Relaxed structures from a DFT study of CCCC adsorbed on Al/Ir-terminated IrAl(110)

They can include metastable forms and reference structures, such as a clean host or a free molecule. Learned potentials proposed many of the starting structures, and made any amorphous part.

A slab (Al32C4Ir32), relaxed in rev-vdW-DF2 with the first 32 atoms held:
68
Lattice="10.4141 0 0 -3.4714 9.8185 0 0 0 22.5" pbc="T T F"
Ir 0.868 1.227 6
Al 3.471 1.227 6
Ir 6.075 1.227 6
Al 8.678 1.227 6
Al 0 3.682 6
Ir 2.603 3.682 6
Al 5.207 3.682 6
Ir 7.81 3.682 6
Ir -0.868 6.136 6
Al 1.736 6.136 6
Ir 4.339 6.136 6
Al 6.943 6.136 6
Al -1.736 8.591 6
Ir 0.868 8.591 6
Al 3.471 8.591 6
Ir 6.075 8.591 6
Al 0 0 8.126
Ir 2.603 0 8.126
Al 5.207 0 8.126
Ir 7.81 0 8.126
Ir -0.868 2.455 8.126
Al 1.736 2.455 8.126
Ir 4.339 2.455 8.126
Al 6.943 2.455 8.126
Al -1.736 4.909 8.126
Ir 0.868 4.909 8.126
Al 3.471 4.909 8.126
Ir 6.075 4.909 8.126
Ir -2.603 7.364 8.126
Al 0 7.364 8.126
Ir 2.603 7.364 8.126
Al 5.207 7.364 8.126
Ir 0.868 1.227 10.206
Al -0.016 3.666 10.234
Ir 2.619 3.658 10.193
Ir 7.806 3.689 10.227
Ir -0.868 6.136 10.183
Ir 4.339 6.136 10.246
Al -1.719 8.607 10.234
Ir 0.873 8.584 10.227
Ir 6.06 8.615 10.193
Al 3.478 1.234 10.321
Ir 6.075 1.227 10.276
Al 8.671 1.22 10.321
Al 5.224 3.689 10.273
Al 1.7 6.14 10.255
Al 6.979 6.133 10.254
Al 3.455 8.584 10.273
Ir 0.771 4.847 12.249
Ir -2.506 7.426 12.248
Ir -0.835 2.46 12.297
Ir 6.214 4.844 12.346
Al 3.214 4.962 12.277
Al 5.465 7.31 12.277
Ir 2.465 7.429 12.346
Ir -0.9 9.813 12.297
Ir 4.474 2.608 12.438
Ir 4.205 9.663 12.438
Al 10.394 0.024 12.53
Al 1.756 2.431 12.53
Al 5.089 0.088 12.551
Al 7.061 2.366 12.551
Al -1.723 4.938 12.61
Al -0.012 7.335 12.61
C 4.569 4.186 13.713
C 4.109 8.083 13.712
C 4.589 5.481 13.967
C 4.091 6.788 13.969

A slab (Al32C4Ir32), relaxed in rev-vdW-DF2 with the first 32 atoms held:
68
Lattice="10.4141 0 0 -3.4714 9.8185 0 0 0 22.5" pbc="T T F"
Ir 0.868 1.227 6
Al 3.471 1.227 6
Ir 6.075 1.227 6
Al 8.678 1.227 6
Al 0 3.682 6
Ir 2.603 3.682 6
Al 5.207 3.682 6
Ir 7.81 3.682 6
Ir -0.868 6.136 6
Al 1.736 6.136 6
Ir 4.339 6.136 6
Al 6.943 6.136 6
Al -1.736 8.591 6
Ir 0.868 8.591 6
Al 3.471 8.591 6
Ir 6.075 8.591 6
Al 0 0 8.126
Ir 2.603 0 8.126
Al 5.207 0 8.126
Ir 7.81 0 8.126
Ir -0.868 2.455 8.126
Al 1.736 2.455 8.126
Ir 4.339 2.455 8.126
Al 6.943 2.455 8.126
Al -1.736 4.909 8.126
Ir 0.868 4.909 8.126
Al 3.471 4.909 8.126
Ir 6.075 4.909 8.126
Ir -2.603 7.364 8.126
Al 0 7.364 8.126
Ir 2.603 7.364 8.126
Al 5.207 7.364 8.126
Ir 0.898 1.201 10.219
Ir 6.081 1.216 10.197
Ir 2.578 3.681 10.219
Ir 7.821 3.675 10.192
Ir -0.844 6.117 10.214
Al 6.944 6.131 10.236
Ir 4.343 6.152 10.204
Ir 6.079 8.593 10.198
Al 3.481 1.231 10.264
Al 8.693 1.227 10.252
Al 0.003 3.666 10.276
Al 5.216 3.689 10.262
Al 1.753 6.137 10.273
Al -1.751 8.594 10.287
Ir 0.864 8.589 10.282
Al 3.481 8.589 10.293
Ir 7.859 0.036 12.277
Ir 9.545 2.441 12.27
Ir 4.39 2.458 12.254
Ir 6.133 4.912 12.271
Ir 2.74 7.261 12.348
Ir 7.76 7.295 12.263
Ir 2.567 0.135 12.389
Ir 1.023 4.895 12.38
Al -0.175 7.378 12.358
Al 5.331 0.033 12.521
Al 1.72 2.488 12.53
Al -1.708 4.868 12.503
Al 3.609 4.852 12.519
Al -3.462 9.794 12.536
Al 6.964 2.471 12.555
Al 5.231 7.372 12.571
C 1.092 6.343 13.733
C 0.152 9.497 13.943
C 1.442 7.548 14.123
C 1.05 8.817 14.559

A slab (Al32C4Ir32), relaxed in rev-vdW-DF2 with the first 32 atoms held:
68
Lattice="10.4141 0 0 -3.4714 9.8185 0 0 0 22.5" pbc="T T F"
Ir 0.868 1.227 6
Al 3.471 1.227 6
Ir 6.075 1.227 6
Al 8.678 1.227 6
Al 0 3.682 6
Ir 2.603 3.682 6
Al 5.207 3.682 6
Ir 7.81 3.682 6
Ir -0.868 6.136 6
Al 1.736 6.136 6
Ir 4.339 6.136 6
Al 6.943 6.136 6
Al -1.736 8.591 6
Ir 0.868 8.591 6
Al 3.471 8.591 6
Ir 6.075 8.591 6
Al 0 0 8.126
Ir 2.603 0 8.126
Al 5.207 0 8.126
Ir 7.81 0 8.126
Ir -0.868 2.455 8.126
Al 1.736 2.455 8.126
Ir 4.339 2.455 8.126
Al 6.943 2.455 8.126
Al -1.736 4.909 8.126
Ir 0.868 4.909 8.126
Al 3.471 4.909 8.126
Ir 6.075 4.909 8.126
Ir -2.603 7.364 8.126
Al 0 7.364 8.126
Ir 2.603 7.364 8.126
Al 5.207 7.364 8.126
Ir 0.853 1.22 10.204
Ir 6.087 1.226 10.197
Ir 2.596 3.706 10.219
Ir -0.842 6.121 10.213
Ir 4.373 6.117 10.218
Al -1.731 8.593 10.236
Ir 0.876 8.584 10.192
Ir 6.073 8.588 10.198
Al 3.466 1.217 10.261
Al 8.683 1.219 10.293
Al 0.005 3.666 10.273
Al 5.206 3.672 10.264
Ir 7.811 3.687 10.282
Al 1.751 6.139 10.275
Al 6.934 6.151 10.287
Al 3.476 8.578 10.252
Ir -0.727 2.361 12.348
Ir 4.352 2.405 12.254
Ir -2.558 7.436 12.263
Ir 2.614 7.37 12.27
Ir -0.853 9.764 12.27
Ir 4.321 9.762 12.277
Ir 0.93 4.769 12.379
Ir 5.934 4.899 12.389
Al 8.604 5.071 12.357
Al 1.834 2.344 12.52
Al 6.951 2.327 12.518
Al 3.432 4.913 12.529
Al 0.047 7.352 12.503
Al 5.232 7.364 12.536
Al 1.726 9.793 12.554
Al 6.942 9.794 12.572
C -0.414 4.22 13.73
C 6.716 4.054 13.944
C 8.983 3.488 14.121
C 7.656 3.434 14.558

A slab (Al32C4Ir32), relaxed in rev-vdW-DF2 with the first 32 atoms held:
68
Lattice="10.4141 0 0 -3.4714 9.8185 0 0 0 22.5" pbc="T T F"
Ir 0.868 1.227 6
Al 3.471 1.227 6
Ir 6.075 1.227 6
Al 8.678 1.227 6
Al 0 3.682 6
Ir 2.603 3.682 6
Al 5.207 3.682 6
Ir 7.81 3.682 6
Ir -0.868 6.136 6
Al 1.736 6.136 6
Ir 4.339 6.136 6
Al 6.943 6.136 6
Al -1.736 8.591 6
Ir 0.868 8.591 6
Al 3.471 8.591 6
Ir 6.075 8.591 6
Al 0 0 8.126
Ir 2.603 0 8.126
Al 5.207 0 8.126
Ir 7.81 0 8.126
Ir -0.868 2.455 8.126
Al 1.736 2.455 8.126
Ir 4.339 2.455 8.126
Al 6.943 2.455 8.126
Al -1.736 4.909 8.126
Ir 0.868 4.909 8.126
Al 3.471 4.909 8.126
Ir 6.075 4.909 8.126
Ir -2.603 7.364 8.126
Al 0 7.364 8.126
Ir 2.603 7.364 8.126
Al 5.207 7.364 8.126
Ir 0.878 1.214 10.199
Ir 6.044 1.242 10.238
Ir 2.615 3.671 10.239
Ir 7.816 3.66 10.2
Ir -0.853 6.116 10.191
Al 1.728 6.149 10.248
Al 6.967 6.143 10.247
Ir 4.343 6.15 10.197
Ir 0.879 8.582 10.224
Ir 6.082 8.587 10.2
Al 3.48 1.219 10.301
Al 8.675 1.214 10.265
Al -0.013 3.663 10.252
Al 5.224 3.67 10.286
Al -1.721 8.572 10.28
Al 3.474 8.61 10.268
Ir -0.852 2.422 12.274
Ir 6.167 4.936 12.253
Ir 0.857 4.964 12.285
Ir -2.581 7.343 12.291
Ir 2.625 7.286 12.32
Ir -0.86 9.783 12.295
Ir 4.364 9.796 12.281
Al 1.721 2.418 12.417
Ir 4.442 2.416 12.441
Al 3.625 4.925 12.354
Al 7.003 2.439 12.522
Al -1.692 4.913 12.508
Al 5.239 7.368 12.543
Al 1.759 9.767 12.507
Al 6.953 9.783 12.524
Al -0.102 7.431 12.897
C 1.344 6.465 13.917
C 3.626 3.391 13.951
C 1.954 5.274 14.09
C 2.913 4.342 14.437

A slab (Al32C4Ir32), relaxed in rev-vdW-DF2 with the first 32 atoms held:
68
Lattice="10.4141 0 0 -3.4714 9.8185 0 0 0 22.5" pbc="T T F"
Ir 0.868 1.227 6
Al 3.471 1.227 6
Ir 6.075 1.227 6
Al 8.678 1.227 6
Al 0 3.682 6
Ir 2.603 3.682 6
Al 5.207 3.682 6
Ir 7.81 3.682 6
Ir -0.868 6.136 6
Al 1.736 6.136 6
Ir 4.339 6.136 6
Al 6.943 6.136 6
Al -1.736 8.591 6
Ir 0.868 8.591 6
Al 3.471 8.591 6
Ir 6.075 8.591 6
Al 0 0 8.126
Ir 2.603 0 8.126
Al 5.207 0 8.126
Ir 7.81 0 8.126
Ir -0.868 2.455 8.126
Al 1.736 2.455 8.126
Ir 4.339 2.455 8.126
Al 6.943 2.455 8.126
Al -1.736 4.909 8.126
Ir 0.868 4.909 8.126
Al 3.471 4.909 8.126
Ir 6.075 4.909 8.126
Ir -2.603 7.364 8.126
Al 0 7.364 8.126
Ir 2.603 7.364 8.126
Al 5.207 7.364 8.126
Ir 0.911 1.2 10.228
Ir 6.091 1.215 10.19
Al 8.691 1.226 10.248
Ir 7.794 3.714 10.226
Ir -0.87 6.138 10.205
Ir 4.38 6.105 10.228
Ir 0.832 8.596 10.226
Al 3.477 8.579 10.248
Ir 6.091 8.58 10.194
Al 3.487 1.214 10.271
Al 0.001 3.683 10.252
Ir 2.636 3.659 10.266
Al 5.225 3.671 10.27
Al 1.735 6.135 10.252
Al 6.956 6.141 10.267
Al -1.735 8.577 10.267
Ir 4.56 2.3 12.285
Ir -0.851 2.422 12.25
Ir 0.863 4.912 12.266
Ir -2.596 7.359 12.28
Ir 2.64 7.36 12.25
Ir 4.392 9.781 12.264
Ir 2.724 0.005 12.418
Ir 6.11 4.794 12.418
Al 7.076 2.378 12.521
Al 1.625 2.507 12.48
Al -1.698 4.882 12.528
Al 3.385 4.998 12.479
Al 0.039 7.337 12.527
Al 5.227 7.365 12.48
Al 1.852 9.72 12.521
Al 6.947 9.8 12.48
C 4.94 4.357 13.944
C 2.737 1.242 13.953
C 3.293 2.361 14.305
C 4.077 3.458 14.306
